Relaxed point defects in NaDyS2 (R-3m)

Each is one defect in a periodic cell, named by the atoms that it adds and removes. Nearby atoms may have rearranged, and its site needn't be the most stable one. Unless it was free, the lattice is the bulk crystal's, which may come from another functional.

One S vacancy (Dy12Na12S23, charge +1, atomic moments summing to 0.4 μB), loosely relaxed in r2SCAN+rVV10:
47
Lattice="-7.9053 2.2821 -6.5631 -1.9763 -7.9872 -6.5631 -9.8817 1.141 6.5631" pbc="T T T"
Dy -9.883 -3.353 -9.925
S -5.968 -5.717 -8.334
S -11.83 -2.302 -8.347
S -7.937 -2.309 -8.335
Na -1.977 -7.982 -6.557
Na -15.798 -4.55 -6.583
Na -9.875 -1.153 -6.577
Na -11.932 -4.526 -6.521
Na -7.83 -4.519 -6.509
S -7.913 -6.846 -4.808
S -3.941 -6.846 -4.782
S -17.798 -3.424 -4.783
S -13.845 -3.423 -4.786
S -9.888 -3.424 -4.814
S -5.91 -3.406 -4.784
S -11.866 -0.003 -4.808
S -7.903 0.015 -4.783
Dy -9.942 1.111 -3.375
Dy -5.874 1.115 -3.361
Dy -13.819 -5.704 -3.27
Dy -9.87 -5.691 -3.281
Dy -5.933 -5.701 -3.289
Dy -15.814 -2.282 -3.273
Dy -11.872 -2.3 -3.272
Dy -7.91 -2.283 -3.29
Dy -3.948 -2.28 -3.255
Dy -13.858 1.14 -3.272
S -11.856 -4.562 -1.761
S -7.895 -4.556 -1.768
S -13.833 -1.139 -1.767
S -9.873 -1.096 -1.789
S -5.934 -1.102 -1.787
S -1.974 -1.134 -1.761
S -15.81 2.291 -1.765
S -11.82 2.272 -1.79
Na -13.845 -3.411 -0.014
Na -9.865 -3.415 -0.022
Na -5.943 -3.428 0.002
Na -7.91 -0.081 0.045
Na -15.806 -0.01 -0.019
Na -11.843 0.011 -0.014
Na -3.966 0.016 -0.01
S -11.851 -2.273 1.755
S -7.914 -2.287 1.778
S -13.827 1.146 1.758
S -9.87 1.149 1.759
Dy -9.878 -1.125 3.295

One Dy vacancy (Dy11Na12S24, charge -3), relaxed in r2SCAN+rVV10:
47
Lattice="-7.9053 2.2821 -6.5631 -1.9763 -7.9872 -6.5631 -9.8817 1.141 6.5631" pbc="T T T"
Dy -9.887 -3.42 -9.848
S -5.946 -5.705 -8.354
S -11.837 -2.289 -8.354
S -7.906 -2.303 -8.356
S -9.891 -5.718 -8.335
Na -15.863 -4.53 -6.66
Na -5.934 -1.159 -6.579
Na -9.873 -1.131 -6.555
Na -11.796 -4.608 -6.47
Na -7.977 -4.607 -6.484
S -7.78 -6.91 -4.872
S -9.874 -3.29 -4.869
S -3.934 -6.858 -4.783
S -17.773 -3.419 -4.797
S -13.843 -3.429 -4.813
S -5.917 -3.424 -4.815
S -11.867 -0.012 -4.772
S -7.902 0.014 -4.781
Dy -13.72 -5.706 -3.289
Dy -6.039 -5.716 -3.28
Dy -11.802 -2.381 -3.286
Dy -7.964 -2.382 -3.283
Dy -15.792 -2.278 -3.272
Dy -3.95 -2.285 -3.285
Dy -9.898 1.129 -3.297
Dy -5.922 1.127 -3.287
Dy -13.885 1.235 -3.285
S -13.821 -1.137 -1.8
S -9.874 -1.139 -1.76
S -5.922 -1.128 -1.792
S -1.982 -1.149 -1.754
S -11.847 2.278 -1.755
S -11.977 -4.507 -1.703
S -7.765 -4.488 -1.697
S -15.819 2.14 -1.703
Na -11.779 -6.808 -0.085
Na -9.877 -3.498 -0.098
Na -13.849 -3.426 -0.021
Na -5.895 -3.406 -0.003
Na -11.888 -0.027 -0.003
Na -3.939 -0.01 0.004
Na -7.912 0.066 0.095
S -10.018 1.06 1.688
S -11.865 -2.307 1.782
S -7.908 -2.292 1.755
S -13.852 1.141 1.78
Dy -9.823 -1.048 3.272

One Dy vacancy (Dy11Na12S24, charge -2, atomic moments summing to 0.6 μB), relaxed in r2SCAN+rVV10:
47
Lattice="-7.9053 2.2821 -6.5631 -1.9763 -7.9872 -6.5631 -9.8817 1.141 6.5631" pbc="T T T"
Dy -9.881 -3.424 -9.849
S -9.888 -5.713 -8.329
S -5.947 -5.703 -8.346
S -11.831 -2.291 -8.341
S -7.908 -2.304 -8.341
Na -15.86 -4.533 -6.655
Na -3.976 -4.569 -6.579
Na -5.935 -1.166 -6.579
Na -9.87 -1.122 -6.557
Na -11.802 -4.606 -6.471
Na -7.972 -4.61 -6.476
S -7.788 -6.913 -4.84
S -3.934 -6.858 -4.788
S -17.779 -3.424 -4.804
S -13.844 -3.418 -4.814
S -5.923 -3.424 -4.806
S -9.876 -3.3 -4.841
S -11.86 -0.006 -4.78
S -7.898 0.012 -4.792
Dy -13.757 -5.703 -3.301
Dy -6.004 -5.709 -3.27
Dy -7.944 -2.352 -3.27
Dy -15.805 -2.281 -3.282
Dy -11.82 -2.349 -3.285
Dy -3.953 -2.289 -3.285
Dy -9.883 1.131 -3.289
Dy -5.927 1.135 -3.286
Dy -13.871 1.198 -3.286
S -13.829 -1.144 -1.79
S -9.879 -1.136 -1.755
S -5.919 -1.122 -1.782
S -1.978 -1.148 -1.772
S -11.846 2.273 -1.76
S -11.969 -4.508 -1.731
S -7.79 -4.502 -1.722
S -15.813 2.153 -1.731
Na -11.787 -6.81 -0.096
Na -9.879 -3.495 -0.095
Na -5.896 -3.406 -0.014
Na -11.888 -0.022 0.003
Na -3.927 -0.008 0.001
Na -7.91 0.064 0.092
S -7.903 -2.298 1.747
S -9.997 1.07 1.719
S -11.868 -2.307 1.772
S -13.857 1.138 1.774
Dy -9.837 -1.084 3.261

One interstitial S atom (Dy12Na12S25, charge -2), loosely relaxed in r2SCAN+rVV10:
49
Lattice="-7.9053 2.2821 -6.5631 -1.9763 -7.9872 -6.5631 -9.8817 1.141 6.5631" pbc="T T T"
Na -9.884 -5.704 -13.061
Dy -9.888 -3.486 -9.663
S -5.905 -5.695 -8.299
S -7.886 -2.266 -8.3
S -11.855 -2.234 -8.281
S -9.993 -5.769 -8.182
Na -3.962 -4.642 -6.568
Na -13.784 -1.112 -6.552
Na -6.001 -1.109 -6.572
Na -15.856 -4.571 -6.527
Na -7.91 -4.565 -6.5
Na -11.862 -4.518 -6.522
Na -9.868 -1.106 -6.538
S -7.82 -6.818 -4.751
S -13.848 -3.437 -4.817
S -9.816 -3.364 -4.75
S -5.912 -3.412 -4.81
S -11.886 -0.014 -4.755
S -3.968 -6.906 -4.725
S -17.823 -3.444 -4.697
S -7.962 0.018 -4.726
Dy -13.823 -5.818 -3.411
Dy -3.824 -2.208 -3.446
Dy -5.875 -5.661 -3.257
Dy -15.856 -2.307 -3.287
Dy -11.859 -2.341 -3.313
Dy -7.841 -2.257 -3.259
Dy -9.889 1.134 -3.262
Dy -13.887 1.17 -3.312
Dy -9.784 -5.648 -3.115
Dy -5.985 1.167 -3.101
S -11.873 -4.569 -1.758
S -13.89 -1.174 -1.832
S -9.858 -1.206 -1.783
S -15.822 2.273 -1.757
S -11.899 2.33 -1.782
S -7.792 -4.498 -1.681
S -5.888 -1.164 -1.72
S -1.953 -1.129 -1.61
Na -11.898 -0.028 -0.657
Na -9.912 -3.461 0.038
Na -7.865 -0.027 0.04
Na -3.917 -0.008 0.022
S -7.924 -2.287 1.744
S -11.816 0.024 1.738
S -11.909 -2.773 1.788
S -14.286 1.342 1.785
S -9.414 1.41 1.792
Dy -9.972 -1.074 3.15

One interstitial S atom (Dy12Na12S25, charge -1, atomic moments summing to 0.7 μB), loosely relaxed in r2SCAN+rVV10:
49
Lattice="-7.9053 2.2821 -6.5631 -1.9763 -7.9872 -6.5631 -9.8817 1.141 6.5631" pbc="T T T"
Dy -9.907 -3.479 -9.723
S -5.94 -5.701 -8.31
S -7.907 -2.293 -8.312
S -11.854 -2.232 -8.291
S -9.968 -5.756 -8.221
Na -3.997 -4.626 -6.563
Na -11.868 -4.508 -6.555
Na -6.005 -1.148 -6.565
Na -15.84 -4.598 -6.518
Na -7.916 -4.568 -6.502
Na -13.797 -1.118 -6.545
Na -9.875 -1.128 -6.537
Na -7.915 2.277 -6.501
S -13.852 -3.458 -4.81
S -5.909 -3.411 -4.785
S -11.886 -0.016 -4.766
S -3.974 -6.891 -4.744
S -7.856 -6.817 -4.737
S -17.837 -3.451 -4.743
S -9.832 -3.396 -4.738
S -7.955 0.003 -4.745
Dy -3.823 -2.209 -3.394
Dy -13.828 -5.75 -3.304
Dy -5.884 -5.668 -3.257
Dy -15.87 -2.317 -3.31
Dy -11.867 -2.332 -3.318
Dy -7.85 -2.263 -3.257
Dy -9.894 1.134 -3.269
Dy -13.882 1.158 -3.317
Dy -5.99 1.147 -3.16
Dy -9.777 -5.645 -3.079
S -13.925 -1.194 -1.85
S -9.876 -1.191 -1.783
S -11.899 2.311 -1.783
S -11.875 -4.554 -1.73
S -7.808 -4.51 -1.668
S -5.883 -1.163 -1.729
S -15.812 2.262 -1.73
S -1.964 -1.134 -1.62
Na -11.986 -0.075 -0.656
Na -9.922 -3.432 0.042
Na -7.858 -0.04 0.008
Na -3.938 -0.001 0.029
S -11.501 0.212 1.694
S -11.944 -2.633 1.79
S -7.944 -2.281 1.754
S -14.184 1.24 1.791
S -9.43 1.4 1.788
Dy -9.919 -1.112 3.255

One interstitial Dy atom (Dy13Na12S24, charge +3), loosely relaxed in r2SCAN+rVV10:
49
Lattice="-7.9053 2.2821 -6.5631 -1.9763 -7.9872 -6.5631 -9.8817 1.141 6.5631" pbc="T T T"
Dy -9.914 -3.5 -9.783
S -5.953 -5.718 -8.392
S -7.928 -2.296 -8.394
S -9.922 -5.731 -8.293
S -11.852 -2.34 -8.229
Na -3.966 -5.265 -6.705
Na -6.55 -0.8 -6.703
Na -7.922 -4.573 -6.604
Na -15.82 -4.533 -6.593
Na -19.733 -4.545 -6.533
Na -11.825 -4.549 -6.526
Na -13.896 -1.174 -6.496
Na -9.872 -1.175 -6.5
S -7.862 -6.781 -4.815
S -17.858 -3.463 -4.809
S -13.845 -3.466 -4.823
S -9.804 -3.421 -4.814
S -5.856 -3.381 -4.761
S -11.868 -0.005 -4.831
S -3.968 -6.893 -4.72
S -7.955 0.011 -4.716
Dy -15.891 -2.33 -3.408
Dy -11.804 -2.323 -3.408
Dy -13.845 1.208 -3.408
Dy -13.769 -5.672 -3.275
Dy -9.804 -5.662 -3.265
Dy -9.927 1.115 -3.274
Dy -5.922 -5.741 -3.216
Dy -7.934 -2.26 -3.216
Dy -6.009 1.152 -3.22
Dy -3.929 -2.268 -2.78
S -13.853 -1.152 -1.997
S -11.819 -4.545 -1.792
S -7.856 -4.537 -1.757
S -9.911 -1.185 -1.774
S -15.774 2.305 -1.79
S -11.911 2.277 -1.775
S -5.977 -1.106 -1.667
S -1.887 -1.091 -1.679
Na -11.24 0.356 -0.107
Na -9.86 -3.447 -0.03
Na -7.874 0.02 0.04
Na -3.975 0.024 0.061
Dy -13.826 -1.134 0.528
S -7.949 -2.273 1.742
S -11.92 -2.25 1.816
S -13.837 1.074 1.816
S -9.803 1.187 1.836
Dy -9.818 -1.1 3.287

One interstitial Dy atom (Dy13Na12S24, charge +2, atomic moments summing to 0.7 μB), loosely relaxed in r2SCAN+rVV10:
49
Lattice="-7.9053 2.2821 -6.5631 -1.9763 -7.9872 -6.5631 -9.8817 1.141 6.5631" pbc="T T T"
Dy -9.919 -3.477 -9.784
S -5.951 -5.713 -8.384
S -7.924 -2.297 -8.383
S -9.912 -5.723 -8.295
S -11.85 -2.344 -8.232
Na -3.965 -5.263 -6.704
Na -6.547 -0.798 -6.701
Na -7.91 -4.566 -6.588
Na -15.823 -4.542 -6.573
Na -19.734 -4.545 -6.537
Na -11.822 -4.539 -6.525
Na -13.871 -1.164 -6.511
Na -9.903 -1.159 -6.523
S -7.86 -6.792 -4.813
S -17.86 -3.466 -4.801
S -13.84 -3.464 -4.819
S -9.813 -3.415 -4.813
S -11.862 -0.003 -4.82
S -3.972 -6.899 -4.725
S -5.886 -3.394 -4.745
S -7.963 0.013 -4.722
Dy -15.879 -2.322 -3.393
Dy -11.809 -2.314 -3.392
Dy -13.841 1.198 -3.394
Dy -13.785 -5.695 -3.277
Dy -9.806 -5.663 -3.27
Dy -9.928 1.117 -3.26
Dy -5.916 -5.717 -3.214
Dy -7.908 -2.267 -3.217
Dy -5.996 1.136 -3.218
Dy -3.939 -2.277 -2.885
S -13.849 -1.15 -2.001
S -11.818 -4.548 -1.796
S -9.899 -1.184 -1.765
S -15.777 2.308 -1.795
S -11.91 2.287 -1.766
S -7.875 -4.547 -1.741
S -5.977 -1.103 -1.665
S -1.884 -1.087 -1.67
Na -11.254 0.347 -0.105
Na -9.867 -3.443 -0.014
Na -7.864 0.017 0.039
Na -3.977 -0.012 0.037
Dy -13.833 -1.137 0.534
S -7.941 -2.271 1.744
S -11.89 -2.26 1.808
S -13.834 1.104 1.809
S -9.803 1.186 1.824
Dy -9.85 -1.107 3.283

S in place of one Na atom (Dy12Na11S25, charge +1), loosely relaxed in r2SCAN+rVV10:
48
Lattice="-7.9053 2.2821 -6.5631 -1.9763 -7.9872 -6.5631 -9.8817 1.141 6.5631" pbc="T T T"
Dy -9.901 -3.476 -9.895
S -7.925 -2.274 -8.378
S -9.877 -5.692 -8.301
S -5.902 -5.685 -8.328
S -11.838 -2.254 -8.335
S -7.918 1.137 -7.211
Na -3.933 -4.638 -6.575
Na -11.865 -4.532 -6.588
Na -7.916 -4.546 -6.573
Na -9.861 -1.187 -6.551
Na -15.818 -4.5 -6.503
Na -5.967 -1.224 -6.519
S -4.007 -6.854 -4.752
S -17.77 -3.433 -4.777
S -5.957 -3.437 -4.781
S -13.824 -3.339 -4.84
S -9.872 -3.337 -4.807
S -11.85 0.049 -4.811
S -7.957 -6.844 -4.74
S -7.902 -0.039 -4.641
Dy -13.814 -5.561 -3.373
Dy -9.923 -5.56 -3.364
Dy -4.028 -2.347 -3.354
Dy -15.831 -2.282 -3.282
Dy -11.86 -2.219 -3.26
Dy -13.789 1.092 -3.348
Dy -5.907 1.169 -3.261
Dy -5.942 -5.718 -3.242
Dy -7.908 -2.28 -3.18
Dy -9.876 1.172 -3.238
S -11.872 -4.502 -1.839
S -13.862 -1.094 -1.762
S -1.855 -0.993 -1.758
S -7.94 -4.577 -1.748
S -9.891 -1.125 -1.727
S -5.853 -1.135 -1.748
S -11.94 2.277 -1.741
S -15.973 2.445 -1.747
Na -9.928 -3.501 -0.014
Na -5.91 -3.401 -0.028
Na -11.874 0.015 -0.002
Na -7.908 0.016 0.003
Na -3.963 0.095 0.056
S -11.887 -2.29 1.737
S -7.901 -2.276 1.747
S -13.812 1.127 1.802
S -9.892 1.15 1.765
Dy -9.902 -1.226 3.148

S in place of one Na atom (Dy12Na11S25, charge +3), loosely relaxed in r2SCAN+rVV10:
48
Lattice="-7.9053 2.2821 -6.5631 -1.9763 -7.9872 -6.5631 -9.8817 1.141 6.5631" pbc="T T T"
Dy -9.892 -3.438 -9.889
S -9.877 -5.724 -8.386
S -11.888 -2.263 -8.383
S -5.913 -5.688 -8.325
S -7.921 -2.265 -8.35
S -7.909 1.783 -6.75
Na -11.866 -4.571 -6.588
Na -7.959 -4.591 -6.6
Na -9.961 -1.314 -6.615
Na -15.757 -4.539 -6.482
S -7.905 0.323 -5.224
S -11.811 0 -4.867
S -3.994 -6.838 -4.816
S -6.023 -3.459 -4.83
S -17.767 -3.413 -4.811
S -13.815 -3.4 -4.798
S -9.867 -3.418 -4.797
S -7.995 -6.891 -4.716
Dy -4.134 -2.378 -3.419
Dy -13.7 1.024 -3.413
Dy -5.96 -5.766 -3.283
Dy -13.803 -5.6 -3.305
Dy -9.944 -5.647 -3.307
Dy -15.81 -2.26 -3.279
Dy -11.843 -2.271 -3.282
Dy -9.915 1.222 -3.273
Dy -5.835 1.219 -3.276
Dy -7.94 -2.454 -3.165
S -9.824 -1.097 -1.855
S -5.964 -1.128 -1.869
S -11.856 -4.531 -1.769
S -13.813 -1.114 -1.784
S -11.913 2.255 -1.778
S -7.937 -4.613 -1.734
S -1.65 -1.023 -1.409
S -16.142 2.397 -1.414
Na -13.819 -3.459 -0.023
Na -9.913 -3.445 0.009
Na -5.924 -3.443 -0.027
Na -15.741 -0.152 -0.034
Na -11.84 0.007 -0.004
Na -7.922 0.02 -0.026
Na -4.031 0.074 0.028
S -11.897 -2.238 1.782
S -7.899 -2.244 1.782
S -13.775 1.113 1.829
S -9.897 1.12 1.815
Dy -9.902 -1.229 3.171

S in place of one Na atom (Dy12Na11S25, charge -1), loosely relaxed in r2SCAN+rVV10:
48
Lattice="-7.9053 2.2821 -6.5631 -1.9763 -7.9872 -6.5631 -9.8817 1.141 6.5631" pbc="T T T"
Dy -9.867 -3.447 -9.885
S -11.857 -2.287 -8.362
S -9.853 -5.697 -8.335
S -5.922 -5.685 -8.289
S -7.906 -2.274 -8.335
Na -11.854 -4.575 -6.553
Na -7.937 -4.554 -6.569
Na -13.782 -1.151 -6.562
Na -15.77 -4.557 -6.518
Na -9.849 -1.157 -6.546
S -7.952 -6.808 -4.771
S -3.976 -6.809 -4.78
S -5.986 -3.452 -4.846
S -17.738 -3.408 -4.765
S -9.88 -3.428 -4.793
S -11.82 0.028 -4.819
S -13.811 -3.483 -4.734
S -7.872 -0.049 -4.74
Dy -4.055 -2.335 -3.426
Dy -5.931 -5.72 -3.26
Dy -15.78 -2.309 -3.262
Dy -7.931 -2.279 -3.256
Dy -11.857 -2.25 -3.302
Dy -13.788 1.136 -3.296
Dy -5.907 1.146 -3.315
Dy -9.832 1.165 -3.332
Dy -9.888 -5.689 -3.198
Dy -13.738 -5.794 -3.059
S -11.786 -4.392 -1.763
S -5.929 -1.154 -1.784
S -13.817 -1.12 -1.756
S -9.872 -1.102 -1.765
S -15.588 2.3 -1.785
S -11.806 2.277 -1.773
S -7.879 -4.55 -1.728
S -2.587 -1.14 -1.546
Na -13.788 -3.444 -0.008
Na -9.863 -3.44 0.017
Na -11.838 0.032 0.002
Na -7.917 0.015 -0.001
Na -15.834 0.095 -0.023
Na -4.121 0.163 0.15
S -11.834 -2.252 1.784
S -7.851 -2.289 1.766
S -9.881 1.147 1.789
S -13.78 1.154 1.787
Dy -9.801 -1.157 3.274
S -10.431 0.371 5.292

S in place of one Na atom (Dy12Na11S25, charge -3), loosely relaxed in r2SCAN+rVV10:
48
Lattice="-7.9053 2.2821 -6.5631 -1.9763 -7.9872 -6.5631 -9.8817 1.141 6.5631" pbc="T T T"
S -9.868 -5.695 -11.864
Dy -9.878 -3.606 -10.226
S -9.874 -5.703 -8.402
S -5.981 -5.716 -8.386
S -11.813 -2.297 -8.366
S -7.944 -2.321 -8.388
Na -15.781 -4.619 -6.575
Na -11.799 -4.592 -6.609
Na -7.933 -4.582 -6.575
Na -3.985 -4.584 -6.591
Na -9.874 -1.207 -6.64
Na -5.961 -1.172 -6.589
Na -13.837 -1.141 -6.545
S -11.866 0 -4.884
S -7.984 -6.807 -4.753
S -4.416 -6.62 -4.815
S -13.752 -3.417 -4.784
S -17.329 -3.16 -4.825
S -7.938 -0.517 -4.814
S -9.89 -3.518 -4.747
S -5.965 -3.444 -4.736
Dy -9.715 1.232 -3.684
Dy -6.087 1.236 -3.666
Dy -13.86 -5.703 -3.257
Dy -11.801 -2.257 -3.298
Dy -3.976 -2.295 -3.304
Dy -13.792 1.183 -3.296
Dy -9.94 -5.748 -3.192
Dy -15.72 -2.228 -3.156
Dy -5.995 -5.669 -3.123
Dy -7.906 -2.356 -3.123
S -11.906 -4.509 -1.794
S -2.013 -1.166 -1.831
S -9.873 -1.071 -1.794
S -5.919 -1.097 -1.801
S -15.789 2.211 -1.784
S -11.792 2.252 -1.797
S -13.722 -1.076 -1.726
S -8.011 -4.623 -1.625
Na -3.998 0.036 -0.084
Na -9.925 -3.381 -0.016
Na -11.787 0.041 -0.035
Na -7.899 0.063 -0.045
S -11.859 -2.265 1.699
S -13.824 1.13 1.697
S -7.86 -2.216 1.777
S -9.903 1.13 1.787
Dy -9.884 -1.163 3.307

S in place of one Na atom (Dy12Na11S25, charge -2, atomic moments summing to 0.7 μB), loosely relaxed in r2SCAN+rVV10:
48
Lattice="-7.9053 2.2821 -6.5631 -1.9763 -7.9872 -6.5631 -9.8817 1.141 6.5631" pbc="T T T"
S -9.565 -5.539 -11.891
Dy -9.878 -3.549 -10.125
S -9.875 -5.701 -8.382
S -5.988 -5.727 -8.378
S -11.829 -2.308 -8.385
S -7.955 -2.325 -8.377
Na -15.764 -4.627 -6.599
Na -11.825 -4.588 -6.599
Na -7.934 -4.584 -6.573
Na -3.986 -4.602 -6.582
Na -9.91 -1.204 -6.636
Na -5.981 -1.15 -6.582
Na -13.839 -1.144 -6.561
S -17.375 -3.18 -4.852
S -11.867 -0.006 -4.857
S -7.981 -6.819 -4.769
S -4.328 -6.725 -4.826
S -9.895 -3.503 -4.772
S -13.791 -3.416 -4.786
S -5.966 -3.443 -4.768
S -7.992 -0.389 -4.825
Dy -9.757 1.211 -3.559
Dy -6.032 1.205 -3.556
Dy -13.847 -5.703 -3.253
Dy -11.819 -2.28 -3.301
Dy -3.97 -2.295 -3.313
Dy -13.812 1.171 -3.3
Dy -9.948 -5.741 -3.207
Dy -5.989 -5.689 -3.19
Dy -7.923 -2.346 -3.19
Dy -15.724 -2.232 -3.158
S -11.901 -4.518 -1.783
S -2.019 -1.166 -1.82
S -9.882 -1.072 -1.803
S -5.936 -1.107 -1.823
S -15.792 2.223 -1.788
S -11.798 2.247 -1.803
S -7.982 -4.61 -1.674
S -13.755 -1.097 -1.732
Na -4.02 0.006 -0.072
Na -9.909 -3.348 -0.039
Na -11.813 0.027 -0.03
Na -7.907 0.04 -0.037
S -11.86 -2.279 1.706
S -13.833 1.136 1.708
S -7.876 -2.246 1.776
S -9.91 1.123 1.78
Dy -9.887 -1.157 3.31

S in place of one Dy atom (Dy11Na12S25, charge -1), loosely relaxed in r2SCAN+rVV10:
48
Lattice="-7.9053 2.2821 -6.5631 -1.9763 -7.9872 -6.5631 -9.8817 1.141 6.5631" pbc="T T T"
Dy -9.895 -3.43 -9.863
S -11.827 -2.276 -8.359
S -9.892 -5.718 -8.318
S -5.927 -5.7 -8.338
S -7.905 -2.36 -8.314
Na -15.901 -4.515 -6.686
Na -11.831 -4.47 -6.605
Na -5.933 -1.211 -6.55
Na -9.879 -1.023 -6.606
Na -7.933 -4.636 -6.477
Na -4.03 -4.542 -6.52
Na -7.82 2.167 -6.533
S -9.756 -3.153 -4.968
S -7.802 -6.922 -4.842
S -3.928 -6.861 -4.798
S -17.777 -3.426 -4.788
S -13.871 -3.439 -4.832
S -5.904 -3.422 -4.797
S -11.867 -0.019 -4.779
S -7.893 0.008 -4.756
S -10.945 -5.259 -3.639
Dy -11.81 -2.34 -3.405
Dy -13.935 -5.69 -3.326
Dy -6.041 -5.708 -3.278
Dy -15.796 -2.275 -3.289
Dy -3.94 -2.304 -3.287
Dy -9.895 1.124 -3.277
Dy -5.952 1.133 -3.279
Dy -13.88 1.219 -3.264
Dy -7.904 -2.35 -3.233
S -13.777 -1.226 -1.815
S -9.908 -1.17 -1.75
S -5.885 -1.119 -1.781
S -1.97 -1.108 -1.784
S -11.826 -4.741 -1.733
S -7.795 -4.494 -1.706
S -15.814 2.106 -1.663
S -11.841 2.274 -1.738
Na -11.959 -0.052 -0.08
Na -9.76 -3.453 -0.017
Na -5.907 -3.397 -0.025
Na -7.791 -0.004 0.037
Na -3.934 0 0.028
S -11.81 -2.27 1.759
S -7.913 -2.28 1.789
S -13.848 1.13 1.756
S -9.914 1.093 1.836
Dy -9.801 -1.197 3.426

S in place of one Dy atom (Dy11Na12S25, charge -3), loosely relaxed in r2SCAN+rVV10:
48
Lattice="-7.9053 2.2821 -6.5631 -1.9763 -7.9872 -6.5631 -9.8817 1.141 6.5631" pbc="T T T"
Dy -9.853 -3.397 -9.84
S -5.885 -5.694 -8.367
S -9.834 -5.685 -8.329
S -11.802 -2.251 -8.341
S -7.866 -2.29 -8.343
Na -15.808 -4.537 -6.611
Na -11.757 -4.415 -6.575
Na -7.943 -4.588 -6.461
Na -4.043 -4.531 -6.511
Na -5.938 -1.233 -6.494
Na -13.766 -1.089 -6.547
Na -9.822 -1.094 -6.532
S -7.703 -6.897 -4.88
S -9.849 -3.261 -4.852
S -3.902 -6.832 -4.755
S -17.75 -3.403 -4.793
S -13.781 -3.407 -4.805
S -5.901 -3.407 -4.765
S -11.838 0.022 -4.746
S -7.876 0.026 -4.742
S -10.984 -6.583 -3.686
Dy -13.582 -5.682 -3.269
Dy -6.011 -5.701 -3.252
Dy -15.767 -2.276 -3.292
Dy -11.784 -2.344 -3.258
Dy -3.919 -2.251 -3.258
Dy -5.87 1.143 -3.285
Dy -9.868 1.157 -3.272
Dy -13.878 1.268 -3.26
Dy -7.945 -2.366 -3.249
S -13.846 -1.125 -1.829
S -5.891 -1.104 -1.77
S -1.948 -1.13 -1.754
S -7.747 -4.48 -1.663
S -9.853 -1.114 -1.744
S -11.83 2.291 -1.741
S -12.03 -4.338 -1.539
S -15.715 2.027 -1.502
Na -11.728 -6.773 -0.099
Na -9.855 -3.456 -0.068
Na -12.081 -0.183 -0.09
Na -3.873 0.013 0.009
Na -7.811 0.069 0.044
S -10.232 1.135 1.206
S -11.84 -2.269 1.815
S -7.891 -2.243 1.751
S -13.794 1.147 1.818
Dy -9.782 -1.041 3.297

S in place of one Dy atom (Dy11Na12S25, charge -5), loosely relaxed in r2SCAN+rVV10:
48
Lattice="-7.9053 2.2821 -6.5631 -1.9763 -7.9872 -6.5631 -9.8817 1.141 6.5631" pbc="T T T"
Dy -9.853 -3.366 -9.842
S -5.915 -5.663 -8.381
S -7.855 -2.291 -8.388
S -9.853 -5.693 -8.345
S -11.81 -2.282 -8.315
Na -15.792 -4.576 -6.631
Na -9.8 -1.091 -6.581
Na -7.932 -4.587 -6.517
Na -13.758 -1.103 -6.543
Na -11.733 -4.688 -6.435
Na -4.153 -4.504 -6.449
Na -6.015 -1.36 -6.435
S -7.696 -6.867 -4.909
S -13.765 -3.45 -4.859
S -9.792 -3.237 -4.907
S -3.902 -6.829 -4.751
S -17.764 -3.412 -4.824
S -11.82 0.019 -4.802
S -7.862 0.031 -4.761
S -5.906 -3.417 -4.722
Dy -13.381 -5.741 -3.322
Dy -11.774 -2.385 -3.299
Dy -15.783 -2.279 -3.341
Dy -9.87 1.141 -3.303
Dy -5.865 1.135 -3.275
Dy -13.884 1.256 -3.31
Dy -6.01 -5.713 -3.243
Dy -7.947 -2.352 -3.24
Dy -3.866 -2.233 -3.226
S -10.839 -6.285 -3.067
S -13.847 -1.162 -1.979
S -9.853 -1.124 -1.811
S -11.83 2.29 -1.807
S -7.734 -4.468 -1.655
S -5.901 -1.102 -1.747
S -1.945 -1.132 -1.704
S -12.16 -4.116 -1.431
S -15.553 1.77 -1.414
Na -11.521 -6.663 -0.343
Na -12.325 -0.143 -0.168
Na -9.898 -3.378 -0.061
Na -3.851 0.053 -0.016
Na -7.939 0.16 0.128
S -10.435 0.8 1.149
S -7.889 -2.228 1.703
S -11.879 -2.28 1.847
S -13.838 1.128 1.853
Dy -9.677 -0.756 3.245

S in place of one Dy atom (Dy11Na12S25, charge -2, atomic moments summing to 0.7 μB), loosely relaxed in r2SCAN+rVV10:
48
Lattice="-7.9053 2.2821 -6.5631 -1.9763 -7.9872 -6.5631 -9.8817 1.141 6.5631" pbc="T T T"
Dy -9.881 -3.442 -9.861
S -5.892 -5.72 -8.374
S -11.821 -2.289 -8.359
S -7.902 -2.321 -8.363
S -9.878 -5.734 -8.341
Na -15.88 -4.543 -6.69
Na -5.93 -1.181 -6.584
Na -9.86 -1.048 -6.623
Na -11.814 -4.596 -6.543
Na -7.941 -4.638 -6.513
Na -4.123 -4.506 -6.512
Na -7.817 2.154 -6.538
S -9.796 -3.207 -4.991
S -7.782 -6.912 -4.866
S -3.935 -6.874 -4.792
S -17.761 -3.443 -4.8
S -13.859 -3.425 -4.838
S -5.922 -3.413 -4.798
S -11.849 -0.026 -4.784
S -7.879 -0.013 -4.769
Dy -13.725 -5.713 -3.375
Dy -11.812 -2.361 -3.362
Dy -6.032 -5.718 -3.277
Dy -7.92 -2.366 -3.251
Dy -15.793 -2.288 -3.291
Dy -3.927 -2.296 -3.292
Dy -9.88 1.111 -3.29
Dy -5.905 1.124 -3.283
Dy -13.88 1.228 -3.29
S -11.026 -5.022 -3.159
S -13.8 -1.182 -1.827
S -9.894 -1.188 -1.779
S -5.89 -1.135 -1.789
S -1.942 -1.118 -1.794
S -11.839 2.264 -1.769
S -7.769 -4.492 -1.698
S -15.825 2.116 -1.707
S -11.973 -4.534 -1.378
Na -11.951 -0.089 -0.078
Na -9.743 -3.437 0.004
Na -5.874 -3.409 -0.02
Na -3.92 -0.002 0
Na -7.856 0.039 0.061
S -10.052 0.941 1.558
S -11.865 -2.332 1.758
S -7.879 -2.298 1.752
S -13.823 1.136 1.77
Dy -9.809 -1.109 3.272
